Relaxed surfaces of Cu2SiZnTe2S2 (C2)

Miller indices refer to the conventional cell with roughly a = 7.8 Å, b = 11.3 Å, c = 5.5 Å, beta = 135.0°. A slab's termination, or an adsorbate's site, needn't be the most stable one. Unless it was free, the lattice is the bulk crystal's, which may come from another functional.

A (110) slab (6 Cu, 6 S, 3 Si, 6 Te and 3 Zn atoms), relaxed in r2SCAN+rVV10 with the first 8 atoms held:
24
Lattice="5.6119 0 0 -2.7575 6.1804 0 0 0 28.4648" pbc="T T F"
S -1.393 4.243 12.145
Zn 0.146 5.937 12.752
Te 1.47 1.832 13.314
Si 2.952 3.76 13.867
S 1.684 5.439 14.482
Cu 0.146 0.935 15.314
Te -1.179 3.082 15.755
Cu 0.194 5.15 16.32
S 4.053 1.861 7.329
Te -1.396 5.564 7.979
Zn -0.262 3.338 8.449
Si 2.8 1.23 8.862
S 1.624 2.929 9.673
Cu 3.105 4.645 10.104
Te 4.31 0.438 10.737
Cu 0.012 2.546 11.3
S 1.486 0.603 17.155
Zn 2.978 2.299 17.706
Te 1.586 4.442 18.341
Si 0.289 0.178 18.931
S 4.556 1.831 19.43
Cu -0.285 3.912 19.962
Cu 3.411 0.085 20.236
Te -1.559 5.726 21.2

A (110) slab (12 Cu, 12 S, 6 Si, 12 Te and 6 Zn atoms), relaxed in r2SCAN+rVV10 with the first 20 atoms held:
48
Lattice="5.6119 0 0 0.097 12.3608 0 0 0 29.3044" pbc="T T F"
Te 4.336 0.514 11.58
Te 1.578 6.694 11.58
Cu 0.097 2.582 12.145
Cu 2.952 8.762 12.145
S 4.219 4.243 12.984
S 1.462 10.423 12.984
Zn 0.146 5.937 13.592
Zn 3 12.117 13.592
Te 1.47 1.832 14.153
Te 4.325 8.012 14.153
Si 2.952 3.76 14.706
Si 0.194 9.941 14.706
S 1.684 5.439 15.321
S 4.538 11.62 15.321
Cu 0.146 0.935 16.153
Cu 3 7.115 16.153
Te 4.433 3.082 16.594
Te 1.675 9.262 16.594
Cu 0.194 5.15 17.16
Cu 3.049 11.33 17.16
S 4.125 1.916 8.177
S 1.298 8.085 8.154
Te 1.824 11.664 8.655
Te 4.17 5.644 8.778
Cu 5.074 0.106 9.125
Zn 5.34 3.495 9.348
Zn 2.484 9.309 9.619
Si 2.803 1.325 9.744
Si 0.065 7.417 9.699
S 1.638 3.027 10.47
S 4.569 9.151 10.494
Cu 0.458 10.874 10.894
Cu 3.156 4.721 10.978
S 1.533 0.621 17.934
S 4.306 6.754 17.971
Zn 2.914 2.401 18.594
Zn 0.242 8.343 18.633
Te 4.492 10.569 19.106
Te 1.541 4.461 19.222
Si 0.288 0.154 19.699
Si 3.127 6.365 19.855
S 4.546 1.79 20.194
S 1.787 8.011 20.278
Cu 5.22 3.849 20.746
Cu 2.577 10.058 20.685
Cu 3.551 12.352 20.961
Te 4.294 5.845 21.907
Te 1.324 11.902 21.937

A (11-1) slab (6 Cu, 6 S, 3 Si, 6 Te and 3 Zn atoms), relaxed in r2SCAN+rVV10 with the first 10 atoms held:
24
Lattice="5.6349 0 0 2.7691 6.1752 0 0 0 28.7741" pbc="T T F"
Te 7.031 5.635 11.647
Cu 2.866 3.612 12.129
S 1.387 1.948 12.981
Cu 2.914 0.371 13.625
Te 4.335 4.41 14.049
Si 5.732 2.443 14.682
S 4.441 0.775 15.28
Zn 2.914 5.165 16.07
Te 1.493 3.086 16.646
Cu 2.962 1.063 17.127
S 6.604 4.176 7.964
Cu 8.136 5.631 8.228
Te 1.636 0.787 8.881
Cu 2.588 3.196 9.156
Si 5.611 4.901 9.72
S 4.373 3.244 10.408
Zn 5.821 1.448 11.025
S 4.25 5.598 17.941
Cu 5.721 3.999 18.594
Te 4.45 1.822 19.05
Si 2.986 5.991 19.735
S 7.244 4.424 20.208
Zn 2.462 2.332 20.585
Te 1.417 0.375 21.806

A (13-1) slab (8 Cu, 8 S, 4 Si, 8 Te and 4 Zn atoms), relaxed in r2SCAN+rVV10 with the first 12 atoms held:
32
Lattice="5.6349 0 0 2.6725 10.0549 0 0 0 25.8455" pbc="T T F"
Te 4.166 8.005 11.101
Zn 2.914 0.041 11.635
S 1.575 1.983 11.837
Si 2.866 3.727 12.147
Te 7.104 5.748 12.576
Cu 2.817 7.812 13.27
S 6.926 9.501 13.495
Cu 5.732 1.314 13.583
Te 4.262 3.309 14.171
Zn 5.683 5.399 14.705
S 4.344 7.341 14.907
Si 5.635 9.085 15.217
S 3.85 8.662 7.348
Te 1.262 2.777 7.363
Cu 2.184 0.526 8.076
Cu 5.392 7.386 8.128
S 7.199 6.483 8.828
Zn 2.514 4.226 8.903
Si 2.686 8.351 9.087
Te 4.344 0.431 9.477
Cu 0.716 2.145 9.743
S 4.179 4.051 10.472
Cu 5.595 5.975 10.478
Te 1.597 1.102 15.634
Cu 3.047 3.14 16.438
S 6.717 4.625 16.654
Cu 3.303 7.118 16.867
Zn 5.285 0.698 17.203
Te 6.836 8.49 17.356
Si 4.903 4.331 17.692
S 4.236 2.406 18.273
Te 3.912 6.032 19.042

A (001) slab (12 Cu, 12 S, 6 Si, 12 Te and 6 Zn atoms), relaxed in r2SCAN+rVV10 with the first 24 atoms held:
48
Lattice="7.884 0 0 0 11.0021 0 0 0 26.3158" pbc="T T F"
S 1.809 1.111 11.14
S 5.751 6.612 11.14
Cu 3.926 0.016 11.153
S 6.043 1.111 11.165
Si 3.926 5.398 11.153
Cu 7.868 5.517 11.153
S 2.101 6.612 11.165
Si 7.868 10.899 11.153
Te 7.795 3.933 13.145
Te 3.853 9.434 13.145
Cu 5.888 2.223 13.158
Zn 1.946 2.342 13.158
Te 3.982 3.933 13.17
Cu 1.946 7.724 13.158
Zn 5.888 7.844 13.158
Te 0.04 9.434 13.17
Cu 7.851 0.016 15.163
S 2.084 1.111 15.175
S 5.734 1.111 15.151
Si 7.851 5.398 15.163
Cu 3.909 5.517 15.163
S 1.792 6.612 15.151
S 6.026 6.612 15.175
Si 3.909 10.899 15.163
S 1.925 1.3 7.072
S 5.592 1.369 7.343
Cu 7.748 0.64 7.738
Si 3.691 0.721 8.105
Te 3.907 9.178 8.246
Te 0.338 4.151 8.966
Cu 2.22 2.315 9.14
Te 4.058 4.101 9.051
Te 7.735 9.461 9.109
Zn 6.254 2.62 9.274
Zn 2.082 8.359 9.75
Cu 5.569 8.42 9.908
Cu 2.266 2.919 16.408
Zn 5.753 2.858 16.566
Zn 1.581 8.121 17.041
Te 0.099 3.96 17.207
Cu 5.615 7.816 17.176
Te 3.777 9.602 17.264
Te 7.496 9.652 17.35
Te 3.928 3.677 18.07
Si 4.144 6.222 18.211
Cu 0.087 6.141 18.578
S 2.243 6.87 18.973
S 5.91 6.801 19.244
